Relaxed point defects in AlCaPrO4 (Cmcm)

Each is one defect in a periodic cell, named by the atoms that it adds and removes. Nearby atoms may have rearranged, and its site needn't be the most stable one. Unless it was free, the lattice is the bulk crystal's, which may come from another functional.

One O vacancy (Al12Ca12O47Pr12, charge +2), relaxed in r2SCAN:
83
Lattice="0 0 -10.4587 7.8362 6.0915 -5.2294 7.8362 -6.0915 -5.2294" pbc="T T T"
O 13.146 1.074 -17.072
Al 10.447 -3.056 -16.983
Ca 13.08 -1.291 -17.021
O 10.533 -1.041 -17.027
Pr 10.44 1.322 -16.986
O 9.098 -2.848 -15.66
O 11.753 2.973 -15.683
O 9.135 3.076 -15.682
O 7.835 -5.033 -14.382
Al 7.835 -3.219 -14.38
Pr 10.619 -1.351 -14.377
O 13.066 -1.051 -14.382
O 10.339 0.991 -14.383
Ca 13.094 1.324 -14.379
Ca 7.836 1.481 -14.382
Al 10.449 3.073 -14.381
Pr 7.836 4.772 -14.377
O 9.104 -2.861 -13.103
O 6.573 -2.846 -13.101
O 11.754 2.975 -13.082
O 6.536 3.074 -13.08
O 9.136 3.073 -13.079
O 7.835 0.999 -11.869
Al 5.223 -3.056 -11.779
Al 10.449 -3.059 -11.778
Pr 5.229 1.322 -11.781
Pr 10.441 1.322 -11.782
Al 7.836 3.021 -11.77
Pr 7.836 -4.762 -11.733
Ca 2.593 -1.29 -11.744
Ca 13.079 -1.292 -11.744
O 5.135 -1.042 -11.734
O 10.527 -1.043 -11.736
O 2.527 1.075 -11.686
O 13.138 1.072 -11.692
O 7.837 5.062 -11.745
Ca 7.839 -1.322 -11.594
O 6.529 -3.035 -10.46
O 9.142 -3.037 -10.46
O 3.928 3.02 -10.456
O 6.54 3.008 -10.464
O 9.128 3.006 -10.462
O 11.739 3.022 -10.46
O 7.836 -5.052 -9.154
Al 7.835 -3.021 -9.151
O 2.64 -1.057 -9.152
O 13.031 -1.057 -9.151
O 7.835 -1.039 -9.152
O 5.225 1.021 -9.153
O 10.447 1.021 -9.155
Ca 12.987 1.267 -9.152
Al 5.25 3.014 -9.151
Al 10.422 3.013 -9.151
Pr 7.836 4.739 -9.151
Pr 5.184 -1.344 -9.15
Pr 10.487 -1.344 -9.149
Ca 2.684 1.267 -9.149
Ca 7.835 1.298 -9.149
O 6.53 -3.038 -7.843
O 9.142 -3.037 -7.843
O 3.932 3.02 -7.844
O 6.543 3.006 -7.842
O 9.132 3.007 -7.84
O 11.744 3.017 -7.848
Ca 7.833 -1.322 -6.71
Pr 7.835 -4.763 -6.575
Ca 2.592 -1.292 -6.562
O 5.144 -1.042 -6.567
O 2.534 1.072 -6.608
O 7.835 5.062 -6.557
Al 5.222 -3.058 -6.526
Pr 5.231 1.322 -6.527
Al 7.836 3.026 -6.536
O 7.837 0.999 -6.434
O 6.566 -2.861 -5.2
O 3.918 2.976 -5.222
O 6.536 3.075 -5.225
Pr 5.051 -1.351 -3.921
O 2.605 -1.051 -3.921
O 5.334 0.991 -3.925
Ca 2.577 1.324 -3.922
Al 5.222 3.073 -3.922
O 3.918 2.974 -2.621

One O vacancy (Al12Ca12O47Pr12, charge +1, atomic moments summing to 0.3 μB), loosely relaxed in r2SCAN:
83
Lattice="0 0 -10.4587 7.8362 6.0915 -5.2294 7.8362 -6.0915 -5.2294" pbc="T T T"
Al 10.445 -3.07 -16.988
Ca 13.064 -1.294 -17.006
O 10.479 -1.035 -17.005
O 13.102 1.058 -17.026
Pr 10.443 1.332 -16.99
O 9.114 -2.967 -15.671
O 11.755 3.024 -15.689
O 9.138 3.054 -15.685
O 7.835 -5.061 -14.381
Al 7.835 -3.209 -14.381
Pr 10.53 -1.343 -14.38
O 13.051 -1.044 -14.382
O 10.43 1.026 -14.382
Ca 13.062 1.309 -14.379
Ca 7.835 1.398 -14.381
Al 10.453 3.074 -14.381
Pr 7.836 4.752 -14.379
O 6.557 -2.966 -13.09
O 9.116 -2.968 -13.091
O 11.756 3.024 -13.074
O 6.533 3.053 -13.077
O 9.139 3.053 -13.077
Al 5.226 -3.069 -11.773
Al 10.445 -3.07 -11.773
Ca 2.607 -1.294 -11.759
Ca 13.064 -1.294 -11.759
O 5.192 -1.035 -11.758
O 10.477 -1.036 -11.758
O 7.836 1.035 -11.782
Pr 5.227 1.333 -11.775
Pr 10.444 1.333 -11.775
Al 7.836 3.021 -11.763
O 7.836 5.059 -11.76
Pr 7.835 -4.761 -11.734
Ca 7.836 -1.306 -11.674
O 2.571 1.057 -11.733
O 13.1 1.057 -11.734
O 6.53 -3.038 -10.459
O 9.14 -3.039 -10.459
O 3.918 3.031 -10.457
O 6.531 3.04 -10.46
O 9.14 3.039 -10.459
O 11.752 3.032 -10.458
O 7.835 -5.056 -9.152
Al 7.835 -3.01 -9.151
Pr 5.206 -1.337 -9.15
O 2.624 -1.049 -9.152
O 7.835 -1.041 -9.152
O 13.046 -1.049 -9.152
O 5.224 1.031 -9.153
O 10.448 1.031 -9.153
Ca 2.66 1.282 -9.15
Ca 7.836 1.298 -9.151
Ca 13.011 1.282 -9.151
Al 5.233 3.054 -9.152
Al 10.439 3.054 -9.151
Pr 7.836 4.747 -9.15
Pr 10.465 -1.338 -9.15
O 6.531 -3.039 -7.844
O 9.141 -3.039 -7.844
O 3.919 3.031 -7.846
O 6.532 3.039 -7.845
O 9.141 3.039 -7.843
O 11.753 3.03 -7.846
Pr 7.835 -4.762 -6.572
Ca 7.835 -1.306 -6.631
O 2.572 1.058 -6.567
Al 5.226 -3.07 -6.53
Ca 2.607 -1.294 -6.547
O 5.193 -1.036 -6.547
O 7.836 1.035 -6.518
Pr 5.228 1.332 -6.531
Al 7.836 3.022 -6.542
O 7.835 5.06 -6.545
O 6.555 -2.968 -5.212
O 3.915 3.024 -5.229
O 6.533 3.054 -5.227
Pr 5.141 -1.343 -3.921
O 2.62 -1.044 -3.923
O 5.243 1.026 -3.924
Ca 2.609 1.309 -3.921
Al 5.218 3.075 -3.922
O 3.915 3.023 -2.615

One Ca vacancy (Al12Ca11O48Pr12, charge -2), loosely relaxed in r2SCAN:
83
Lattice="0 0 -10.4587 7.8362 6.0915 -5.2294 7.8362 -6.0915 -5.2294" pbc="T T T"
Al 10.449 -3.091 -16.998
Ca 13.07 -1.301 -16.995
O 10.392 -1.02 -16.967
O 13.035 1.039 -16.977
Pr 10.407 1.35 -16.968
O 9.151 -3.109 -15.695
O 11.75 -3.032 -15.693
O 9.185 3.093 -15.733
O 7.838 -5.102 -14.385
Al 7.837 -3.073 -14.385
Pr 10.378 -1.298 -14.382
O 7.837 -1.181 -14.388
O 13.062 -1.036 -14.388
O 10.624 1.057 -14.386
Ca 13.043 1.288 -14.385
Al 10.442 3.056 -14.385
Pr 7.839 4.666 -14.382
O 6.524 -3.107 -13.076
O 9.151 -3.107 -13.076
O 3.925 -3.03 -13.077
O 11.75 -3.031 -13.077
O 6.493 3.091 -13.039
O 9.184 3.091 -13.039
Pr 7.838 -4.762 -11.767
Al 5.227 -3.09 -11.773
Al 10.449 -3.09 -11.773
Ca 2.607 -1.301 -11.777
Ca 7.838 -1.259 -11.819
Ca 13.069 -1.302 -11.776
O 5.282 -1.02 -11.799
O 10.393 -1.019 -11.799
O 2.641 1.039 -11.792
O 13.036 1.038 -11.791
Pr 5.266 1.349 -11.808
Pr 10.409 1.349 -11.806
Al 7.838 2.971 -11.785
O 7.838 5.083 -11.754
O 7.838 1.055 -11.601
O 3.934 -2.997 -10.47
O 6.532 -3.047 -10.464
O 9.144 -3.047 -10.464
O 11.742 -2.997 -10.469
O 6.526 3.069 -10.458
O 9.15 3.07 -10.458
O 7.837 -5.057 -9.157
Al 7.837 -3.006 -9.155
Pr 5.227 -1.33 -9.153
Pr 10.449 -1.329 -9.153
O 7.838 -1.06 -9.159
O 2.631 -1.024 -9.156
O 13.045 -1.025 -9.155
O 5.209 1.04 -9.156
O 10.467 1.04 -9.156
Ca 2.627 1.292 -9.154
Ca 7.837 1.295 -9.157
Ca 13.048 1.292 -9.154
Al 5.216 3.099 -9.156
Al 10.461 3.1 -9.156
Pr 7.838 4.747 -9.155
O 6.526 3.071 -7.855
O 9.151 3.07 -7.856
O 3.934 -2.998 -7.842
O 6.532 -3.047 -7.847
O 9.144 -3.048 -7.847
O 11.742 -2.997 -7.842
O 7.837 1.054 -6.714
O 7.839 5.078 -6.558
Pr 7.837 -4.764 -6.55
Al 5.227 -3.091 -6.539
Ca 2.607 -1.301 -6.538
Ca 7.838 -1.261 -6.493
O 5.283 -1.02 -6.51
O 2.641 1.04 -6.519
Pr 5.269 1.35 -6.509
Al 7.839 2.977 -6.529
O 6.494 3.092 -5.273
O 6.524 -3.109 -5.236
O 3.926 -3.032 -5.235
Pr 5.298 -1.299 -3.924
O 2.612 -1.036 -3.93
O 5.05 1.056 -3.928
Ca 2.632 1.288 -3.926
Al 5.235 3.057 -3.927

One Pr vacancy (Al12Ca12O48Pr11, charge -3), loosely relaxed in r2SCAN:
83
Lattice="0 0 -10.4587 7.8362 6.0915 -5.2294 7.8362 -6.0915 -5.2294" pbc="T T T"
Ca 13.116 -1.298 -17.074
O 13.098 1.03 -17.054
Al 10.45 -3.082 -16.995
O 10.458 -1.04 -17.018
Pr 10.417 1.345 -17
O 9.15 -2.987 -15.697
O 9.193 3.016 -15.73
O 11.773 2.993 -15.687
O 7.84 -4.905 -14.384
Al 7.838 -2.994 -14.383
Pr 10.458 -1.336 -14.382
O 7.837 -1.009 -14.382
O 13.044 -1.038 -14.38
O 10.464 0.993 -14.385
Ca 13.042 1.301 -14.383
Ca 7.838 1.455 -14.384
Al 10.407 3.169 -14.383
O 6.526 -2.989 -13.068
O 9.151 -2.988 -13.068
O 11.773 2.993 -13.08
O 6.481 3.012 -13.036
O 9.193 3.015 -13.038
Pr 7.838 -4.815 -11.866
Al 5.226 -3.083 -11.772
Al 10.45 -3.083 -11.772
Ca 7.839 -1.306 -11.772
O 7.838 1.027 -11.75
Pr 5.254 1.345 -11.769
Pr 10.42 1.346 -11.77
Al 7.838 3.127 -11.822
Ca 2.565 -1.298 -11.696
Ca 13.112 -1.298 -11.698
O 5.217 -1.039 -11.75
O 10.459 -1.039 -11.75
O 2.58 1.03 -11.709
O 13.096 1.03 -11.71
O 7.838 5.06 -11.614
O 6.536 -3.077 -10.469
O 9.14 -3.077 -10.469
O 3.924 3.038 -10.462
O 6.533 3.045 -10.459
O 9.143 3.044 -10.459
O 11.752 3.038 -10.463
O 7.838 -5.055 -9.156
Al 7.838 -3.085 -9.154
Pr 5.245 -1.342 -9.153
Pr 10.429 -1.343 -9.152
O 7.837 -1.063 -9.155
O 2.841 -1.042 -9.155
O 12.834 -1.043 -9.152
O 5.27 1.035 -9.154
O 10.411 1.035 -9.154
Ca 2.548 1.238 -9.154
Ca 13.128 1.237 -9.154
Ca 7.839 1.322 -9.153
Al 5.231 3.08 -9.154
Al 10.446 3.08 -9.153
Pr 7.839 4.769 -9.155
O 6.536 -3.079 -7.84
O 9.14 -3.079 -7.839
O 3.925 3.036 -7.844
O 6.535 3.044 -7.849
O 9.142 3.045 -7.848
O 11.752 3.036 -7.845
O 7.838 5.063 -6.697
Ca 2.56 -1.298 -6.613
O 5.219 -1.04 -6.559
O 2.579 1.03 -6.595
O 7.838 1.023 -6.556
Al 5.226 -3.081 -6.536
Ca 7.839 -1.307 -6.538
Pr 5.258 1.346 -6.541
Al 7.838 3.137 -6.486
Pr 7.838 -4.813 -6.444
O 6.482 3.015 -5.271
O 6.526 -2.988 -5.239
O 3.903 2.994 -5.228
Pr 5.218 -1.336 -3.922
O 2.631 -1.038 -3.924
O 5.213 0.993 -3.927
Ca 2.633 1.301 -3.925
Al 5.269 3.168 -3.925
O 3.903 2.992 -2.621

One Al vacancy (Al11Ca12O48Pr12, charge -3), loosely relaxed in r2SCAN:
83
Lattice="0 0 -10.4587 7.8362 6.0915 -5.2294 7.8362 -6.0915 -5.2294" pbc="T T T"
O 10.463 -1.019 -17.052
Al 10.481 -3.086 -17.023
Ca 13.055 -1.286 -16.976
O 13.001 1.026 -16.982
Pr 10.443 1.331 -17.001
O 9.217 -3.053 -15.768
O 9.15 3.034 -15.702
O 11.745 3.049 -15.678
O 7.837 -5.287 -14.377
Pr 10.203 -1.423 -14.386
O 13.12 -1.032 -14.38
O 7.836 -0.774 -14.382
O 10.447 1.035 -14.374
Ca 13.069 1.27 -14.385
Ca 7.839 1.393 -14.383
Al 10.452 3.069 -14.381
Pr 7.839 4.694 -14.386
O 6.526 3.036 -13.061
O 9.151 3.036 -13.06
O 11.744 3.049 -13.083
O 6.459 -3.052 -12.994
O 9.218 -3.053 -12.996
Pr 7.841 -4.677 -11.94
Ca 7.841 -1.37 -11.879
Ca 2.625 -1.287 -11.777
Ca 13.054 -1.287 -11.777
O 2.675 1.025 -11.788
O 12.998 1.025 -11.787
Pr 5.231 1.329 -11.753
O 7.838 5.059 -11.778
Al 5.194 -3.084 -11.74
Al 10.481 -3.086 -11.74
O 5.216 -1.017 -11.719
O 10.462 -1.018 -11.722
O 7.836 1.047 -11.738
Pr 10.44 1.328 -11.749
Al 7.838 3.027 -11.748
O 3.95 3.065 -10.47
O 6.536 3.053 -10.456
O 9.138 3.053 -10.455
O 11.724 3.066 -10.471
O 6.519 -3.072 -10.443
O 9.157 -3.072 -10.443
Al 7.837 -3.074 -9.152
Pr 5.257 -1.333 -9.158
Pr 10.416 -1.331 -9.16
O 7.836 -1.06 -9.153
Ca 7.838 1.29 -9.156
Ca 2.466 1.359 -9.154
Ca 13.207 1.36 -9.155
Al 5.224 3.119 -9.152
Al 10.452 3.119 -9.152
Pr 7.835 4.801 -9.158
O 7.838 -5.051 -9.147
O 2.614 -1.048 -9.15
O 13.062 -1.048 -9.15
O 5.27 1.032 -9.145
O 10.409 1.033 -9.144
O 6.519 -3.069 -7.862
O 9.157 -3.07 -7.863
O 3.951 3.067 -7.832
O 6.537 3.055 -7.848
O 9.139 3.055 -7.848
Al 5.194 -3.085 -6.564
O 5.214 -1.019 -6.593
O 7.839 1.047 -6.575
Al 7.838 3.026 -6.555
Ca 2.622 -1.286 -6.519
O 2.679 1.025 -6.522
Pr 5.234 1.331 -6.541
O 7.84 5.059 -6.533
Pr 7.836 -4.676 -6.358
Ca 7.839 -1.369 -6.414
O 6.459 -3.052 -5.309
O 6.526 3.035 -5.243
O 3.931 3.051 -5.22
Pr 5.469 -1.424 -3.926
O 2.547 -1.032 -3.922
O 5.231 1.035 -3.917
Ca 2.608 1.27 -3.926
Al 5.224 3.069 -3.923
O 3.888 -3.023 -2.603
O 3.931 3.052 -2.625

One Al vacancy (Al11Ca12O48Pr12, charge -2, atomic moments summing to 0.9 μB), loosely relaxed in r2SCAN:
83
Lattice="0 0 -10.4587 7.8362 6.0915 -5.2294 7.8362 -6.0915 -5.2294" pbc="T T T"
Al 10.48 -3.086 -17.023
Ca 13.053 -1.285 -16.984
O 10.451 -1.02 -17.041
O 13.011 1.026 -16.985
Pr 10.443 1.324 -17.012
O 9.212 -3.051 -15.768
O 11.775 -3.028 -15.696
O 9.153 3.032 -15.702
O 11.75 3.047 -15.682
O 7.838 -5.287 -14.379
Pr 10.209 -1.398 -14.38
O 13.113 -1.036 -14.384
O 7.837 -0.769 -14.379
O 10.456 1.037 -14.382
Ca 13.059 1.258 -14.38
Ca 7.838 1.393 -14.379
Al 10.457 3.067 -14.381
Pr 7.838 4.693 -14.378
O 11.773 -3.025 -13.066
O 6.522 3.035 -13.06
O 9.154 3.035 -13.06
O 6.466 -3.052 -12.993
O 9.21 -3.052 -12.994
Pr 7.837 -4.7 -11.937
Ca 7.838 -1.332 -11.865
Ca 2.623 -1.284 -11.779
Ca 13.053 -1.284 -11.779
O 2.665 1.027 -11.778
O 13.011 1.027 -11.778
Pr 5.233 1.326 -11.759
Pr 10.443 1.326 -11.759
O 7.838 5.055 -11.768
Al 5.197 -3.086 -11.74
Al 10.478 -3.087 -11.74
O 5.225 -1.02 -11.719
O 10.449 -1.02 -11.719
O 7.838 1.052 -11.726
Al 7.838 3.027 -11.749
O 6.532 3.055 -10.455
O 9.143 3.054 -10.455
O 6.522 -3.068 -10.445
O 9.152 -3.069 -10.445
O 7.838 -5.05 -9.15
Al 7.837 -3.077 -9.151
O 2.62 -1.052 -9.156
O 7.838 -1.06 -9.156
O 13.056 -1.052 -9.156
O 5.254 1.035 -9.152
O 10.423 1.036 -9.152
Ca 2.489 1.329 -9.153
Ca 7.837 1.289 -9.151
Ca 13.187 1.329 -9.153
Al 5.219 3.122 -9.152
Al 10.457 3.122 -9.152
Pr 5.251 -1.322 -9.148
Pr 10.425 -1.323 -9.149
Pr 7.838 4.805 -9.148
O 6.523 -3.066 -7.859
O 9.153 -3.066 -7.859
O 3.915 -3.044 -7.853
O 6.532 3.055 -7.848
O 9.144 3.055 -7.848
Al 5.196 -3.086 -6.564
O 5.223 -1.02 -6.582
O 7.838 1.051 -6.577
Pr 5.232 1.324 -6.553
Al 7.838 3.026 -6.555
Ca 2.622 -1.285 -6.526
O 2.665 1.026 -6.526
O 7.838 5.055 -6.53
Pr 7.838 -4.694 -6.368
Ca 7.838 -1.335 -6.435
O 6.464 -3.05 -5.31
O 3.901 -3.027 -5.238
O 3.925 3.047 -5.223
O 6.523 3.033 -5.244
Pr 5.468 -1.398 -3.922
O 2.561 -1.036 -3.925
O 5.22 1.037 -3.924
Ca 2.616 1.258 -3.921
Al 5.219 3.067 -3.923
O 3.902 -3.025 -2.608
O 3.925 3.048 -2.624

One interstitial O atom (Al12Ca12O49Pr12, charge -2), relaxed in r2SCAN:
85
Lattice="0 0 -10.4587 7.8362 6.0915 -5.2294 7.8362 -6.0915 -5.2294" pbc="T T T"
O 13.321 1.131 -17.348
Al 10.419 -3.046 -17.026
Ca 13.065 -1.208 -17.016
Pr 10.481 1.229 -16.982
O 9.137 -3.06 -15.71
O 11.766 -2.95 -15.696
O 11.797 0 -15.689
O 11.767 2.95 -15.681
O 9.137 3.06 -15.667
O 7.817 -5.058 -14.407
Al 7.86 -2.95 -14.398
Pr 10.481 -1.228 -14.395
O 7.886 -1.016 -14.442
Ca 13.065 1.207 -14.361
Ca 7.824 1.297 -14.354
Al 10.42 3.046 -14.352
Pr 7.826 4.756 -14.39
O 10.151 1.136 -14.107
O 13.321 -1.133 -14.028
O 9.149 -3.088 -13.091
O 6.577 -2.856 -13.091
O 6.527 3.048 -13.073
O 9.128 3.215 -13.017
Pr 7.829 -4.753 -11.812
Al 5.248 -3.097 -11.809
Al 10.447 -3.082 -11.792
Ca 7.85 -1.292 -11.767
O 10.441 -1.034 -11.78
O 7.834 1.066 -11.752
Pr 10.411 1.354 -11.752
Ca 2.632 -1.328 -11.731
Ca 13.079 -1.299 -11.727
O 5.18 -1.012 -11.725
O 2.65 1.039 -11.715
O 13.058 1.058 -11.738
Pr 5.196 1.367 -11.739
Al 7.818 3.068 -11.746
O 7.796 5.074 -11.715
O 6.524 -3.049 -10.479
O 9.133 -3.049 -10.488
O 6.522 3.05 -10.441
O 9.132 3.048 -10.43
O 7.796 -5.075 -9.203
Al 7.818 -3.068 -9.173
Pr 5.197 -1.367 -9.179
Pr 10.411 -1.355 -9.166
O 7.834 -1.066 -9.167
O 13.056 -1.058 -9.18
O 2.649 -1.039 -9.202
O 5.181 1.012 -9.193
Ca 2.631 1.327 -9.187
Ca 7.849 1.291 -9.153
Ca 13.078 1.298 -9.19
O 10.441 1.033 -9.138
Al 5.248 3.096 -9.109
Al 10.447 3.081 -9.127
Pr 7.829 4.752 -9.106
O 9.128 -3.216 -7.902
O 3.91 -3.039 -7.835
O 6.527 -3.049 -7.846
O 6.577 2.855 -7.828
O 3.925 3.02 -7.841
O 9.148 3.088 -7.828
O 10.15 -1.136 -6.812
Ca 7.824 -1.297 -6.565
Pr 7.825 -4.756 -6.528
Al 5.216 -3.077 -6.54
Ca 2.614 -1.294 -6.519
O 5.215 -1.035 -6.542
O 2.643 1.027 -6.533
O 7.886 1.016 -6.477
Pr 5.212 1.326 -6.535
Al 7.86 2.949 -6.522
O 7.817 5.058 -6.511
O 3.909 -3.028 -5.226
O 6.526 -3.032 -5.231
O 3.909 3.029 -5.234
O 6.527 3.032 -5.228
Pr 5.212 -1.327 -3.924
O 2.642 -1.027 -3.925
O 5.216 1.035 -3.918
Ca 2.614 1.294 -3.94
Al 5.216 3.077 -3.92
O 3.925 -3.021 -2.619
O 3.91 3.039 -2.625

One interstitial O atom (Al12Ca12O49Pr12, charge -1, atomic moments summing to 0.9 μB), loosely relaxed in r2SCAN:
85
Lattice="0 0 -10.4587 7.8362 6.0915 -5.2294 7.8362 -6.0915 -5.2294" pbc="T T T"
O 13.203 1.119 -17.327
O 10.192 -1.104 -17.185
Ca 13.109 -1.314 -17.111
Al 10.425 -3.047 -17.015
Pr 10.449 1.272 -17.007
O 12.067 0.14 -15.833
O 9.142 -3.046 -15.694
O 11.771 -2.932 -15.7
O 9.133 3.046 -15.674
O 11.751 2.995 -15.69
O 7.834 -5.063 -14.393
Al 7.853 -2.953 -14.386
Pr 10.525 -1.259 -14.411
O 7.854 -1.027 -14.393
Ca 7.845 1.287 -14.362
Al 10.433 3.045 -14.365
Pr 7.835 4.747 -14.392
O 10.24 1.079 -14.199
Ca 13.107 1.257 -14.247
O 13.215 -1.13 -14.006
O 6.554 -2.959 -13.075
O 9.154 -3.038 -13.094
O 6.536 3.015 -13.083
O 11.752 3.035 -13.067
O 9.137 3.143 -13.033
Pr 7.844 -4.749 -11.8
Al 10.444 -3.078 -11.786
Al 5.222 -3.049 -11.786
Ca 7.847 -1.293 -11.775
O 10.461 -1.037 -11.787
Pr 10.419 1.346 -11.756
Al 7.826 3.038 -11.752
O 7.795 5.069 -11.757
Ca 2.602 -1.315 -11.739
Ca 13.071 -1.303 -11.71
O 5.219 -1.028 -11.737
O 2.65 1.051 -11.708
O 7.841 1.054 -11.738
O 13.066 1.064 -11.717
Pr 5.198 1.349 -11.742
O 6.509 -3.075 -10.462
O 9.124 -3.039 -10.485
O 6.515 3.069 -10.452
O 9.127 3.052 -10.437
O 7.797 -5.071 -9.179
Al 7.819 -3.047 -9.164
Pr 5.198 -1.356 -9.165
Pr 10.417 -1.351 -9.153
O 7.833 -1.063 -9.162
O 13.066 -1.065 -9.169
O 2.631 -1.048 -9.177
O 5.188 1.019 -9.209
Ca 2.613 1.311 -9.174
Ca 7.842 1.29 -9.16
Ca 13.06 1.301 -9.216
O 10.446 1.036 -9.142
Al 5.24 3.083 -9.11
Al 10.437 3.104 -9.135
Pr 7.802 4.751 -9.104
O 9.136 -3.176 -7.89
O 11.75 -3.046 -7.85
O 3.906 2.978 -7.85
O 6.534 -3.035 -7.83
O 6.567 2.874 -7.837
O 9.137 3.075 -7.833
Ca 7.836 -1.296 -6.554
Pr 7.835 -4.75 -6.516
Al 5.216 -3.053 -6.528
Ca 2.594 -1.296 -6.525
O 5.201 -1.037 -6.541
O 2.589 1.029 -6.527
O 7.872 1.017 -6.483
Pr 5.207 1.322 -6.536
Al 7.845 2.949 -6.526
O 7.823 5.062 -6.518
O 3.904 -3.026 -5.224
O 6.527 -3.024 -5.222
O 3.903 3.027 -5.233
O 6.522 3.025 -5.234
Pr 5.213 -1.327 -3.919
O 2.608 -1.022 -3.932
O 5.201 1.032 -3.926
Ca 2.599 1.291 -3.939
Al 5.216 3.048 -3.929
O 3.907 -2.988 -2.614

One interstitial Ca atom (Al12Ca13O48Pr12, charge +2), loosely relaxed in r2SCAN:
85
Lattice="0 0 -10.4587 7.8362 6.0915 -5.2294 7.8362 -6.0915 -5.2294" pbc="T T T"
Ca 13.329 -1.444 -17.374
O 13.181 0.917 -17.177
Pr 10.178 1.427 -17.246
O 10.344 -0.942 -17.087
Al 10.471 -2.953 -16.962
O 11.778 -2.629 -15.697
Ca 11.931 -0.027 -15.689
O 11.775 2.669 -15.682
O 9.146 3.018 -15.744
O 9.149 -3.018 -15.629
O 7.852 -5.065 -14.394
Ca 7.825 1.286 -14.377
Al 10.472 2.958 -14.413
Pr 7.901 4.726 -14.437
Al 7.775 -3.08 -14.343
O 7.789 -1.059 -14.29
O 10.362 0.942 -14.305
O 13.194 -0.92 -14.183
Pr 10.166 -1.424 -14.119
Ca 13.317 1.443 -14.015
O 11.696 -3.047 -13.097
O 6.589 2.978 -13.148
O 9.175 3.019 -13.106
O 3.956 3.065 -13.067
O 6.486 -3.069 -13.045
O 9.062 -3.101 -12.991
Pr 7.832 -4.787 -11.75
Al 5.196 -3.184 -11.759
Ca 2.624 -1.255 -11.769
Al 7.87 2.99 -11.792
O 7.854 5.034 -11.843
Al 10.437 -3.173 -11.727
Ca 7.767 -1.314 -11.68
Ca 13.059 -1.283 -11.733
O 5.153 -1.067 -11.692
O 10.413 -1.045 -11.716
O 7.826 1.048 -11.722
O 13.084 1.081 -11.702
Pr 5.204 1.332 -11.749
Pr 10.455 1.344 -11.736
O 2.69 1.127 -11.645
O 6.505 3.102 -10.504
O 9.152 3.09 -10.494
O 6.506 -3.1 -10.418
O 9.152 -3.088 -10.422
O 2.681 -1.122 -9.264
Pr 5.202 -1.333 -9.172
Pr 10.454 -1.343 -9.182
O 13.086 -1.08 -9.218
O 7.825 -1.048 -9.191
O 10.417 1.047 -9.202
O 5.143 1.071 -9.235
Ca 7.77 1.315 -9.235
Ca 13.056 1.283 -9.187
Al 5.195 3.184 -9.159
Al 10.439 3.17 -9.189
Pr 7.834 4.785 -9.163
O 7.853 -5.035 -9.082
Al 7.868 -2.994 -9.126
Ca 2.62 1.254 -9.148
O 3.955 -3.063 -7.851
O 6.488 3.057 -7.876
O 9.066 3.097 -7.923
O 6.587 -2.983 -7.775
O 9.174 -3.028 -7.812
O 11.7 3.045 -7.823
Ca 2.614 -1.307 -6.579
O 2.606 1.008 -6.572
O 7.793 1.059 -6.62
Pr 5.221 1.327 -6.591
Al 7.777 3.073 -6.576
Pr 7.898 -4.727 -6.484
Al 5.233 -2.993 -6.485
Ca 7.826 -1.284 -6.549
O 5.226 -1.028 -6.545
O 7.853 5.064 -6.528
O 6.526 3.024 -5.268
O 3.915 -2.987 -5.221
O 6.528 -3.022 -5.195
O 3.914 2.989 -5.24
Al 5.232 2.991 -3.978
Pr 5.223 -1.328 -3.87
O 2.606 -1.009 -3.881
O 5.225 1.028 -3.922
Ca 2.615 1.307 -3.882

One interstitial Pr atom (Al12Ca12O48Pr13, charge +3), loosely relaxed in r2SCAN:
85
Lattice="0 0 -10.4587 7.8362 6.0915 -5.2294 7.8362 -6.0915 -5.2294" pbc="T T T"
O 10.513 -1.124 -17.052
Al 10.457 -3.152 -16.963
Ca 13.052 -1.301 -16.96
O 13.028 1.041 -16.988
Pr 10.448 1.238 -16.98
O 9.148 -3.041 -15.685
O 9.096 2.977 -15.614
O 11.714 3.001 -15.646
O 7.801 -5.083 -14.361
Al 7.863 -3.073 -14.377
Pr 10.433 -1.355 -14.37
O 7.831 -1.086 -14.372
O 10.419 0.996 -14.368
Ca 7.816 1.25 -14.355
Ca 13.055 1.262 -14.366
O 13.05 -1.036 -14.324
Al 10.422 2.933 -14.288
Pr 7.764 4.713 -14.286
O 6.5 -3.058 -13.078
O 9.126 -3.062 -13.079
O 3.874 -2.995 -13.022
O 11.734 -3.048 -13.047
O 3.892 2.665 -13.049
O 6.506 3 -12.967
O 9.121 2.993 -13.02
O 11.728 2.965 -13.024
Pr 7.748 -4.768 -11.809
Al 5.193 -3.096 -11.756
Al 10.421 -3.016 -11.79
Ca 7.834 -1.321 -11.768
O 10.434 -1.06 -11.753
O 5.096 -0.96 -11.77
O 7.823 5.04 -11.753
Ca 13.033 -1.324 -11.701
O 13.047 0.993 -11.672
Pr 10.423 1.289 -11.693
Al 7.885 3.077 -11.696
O 7.865 1.035 -11.604
Pr 2.467 -1.448 -11.531
O 2.476 0.961 -11.515
Pr 5.525 1.404 -11.407
O 6.472 -2.98 -10.464
O 9.046 -2.977 -10.513
O 3.969 3.038 -10.436
O 11.772 3.022 -10.401
O 9.182 3.096 -10.407
O 6.602 3.101 -10.324
O 7.768 -5.053 -9.23
Al 7.768 -2.988 -9.144
Pr 5.205 -1.378 -9.054
Pr 10.44 -1.375 -9.108
O 2.584 -1.106 -9.106
O 5.266 1.005 -9.068
O 10.436 1.013 -9.099
Ca 13.028 1.221 -9.126
Ca 2.592 1.284 -9.075
Al 10.451 3.045 -9.113
Al 5.218 3.164 -9.056
Pr 7.821 4.76 -9.085
O 7.81 -1.069 -9.044
O 12.965 -1.141 -9.005
Ca 7.881 1.264 -9.023
O 9.143 -3.142 -7.866
O 6.493 -3.119 -7.837
O 9.132 3.026 -7.778
O 6.501 3.059 -7.759
Ca 7.846 -1.338 -6.563
O 2.547 1.032 -6.554
Pr 7.809 -4.776 -6.507
Al 5.202 -3.184 -6.528
Ca 2.615 -1.33 -6.538
O 5.209 -1.08 -6.539
O 7.826 1.015 -6.506
Pr 5.196 1.309 -6.522
Al 7.776 2.936 -6.476
O 7.86 5.03 -6.467
O 6.562 -3.094 -5.251
O 3.853 2.988 -5.186
O 6.5 3.059 -5.164
Ca 2.209 1.414 -4.323
Pr 5.409 -1.474 -4.062
O 5.4 0.951 -4.042
O 2.543 -0.962 -3.866
Al 5.201 2.976 -3.863
Ca 3.795 0.379 -2.702
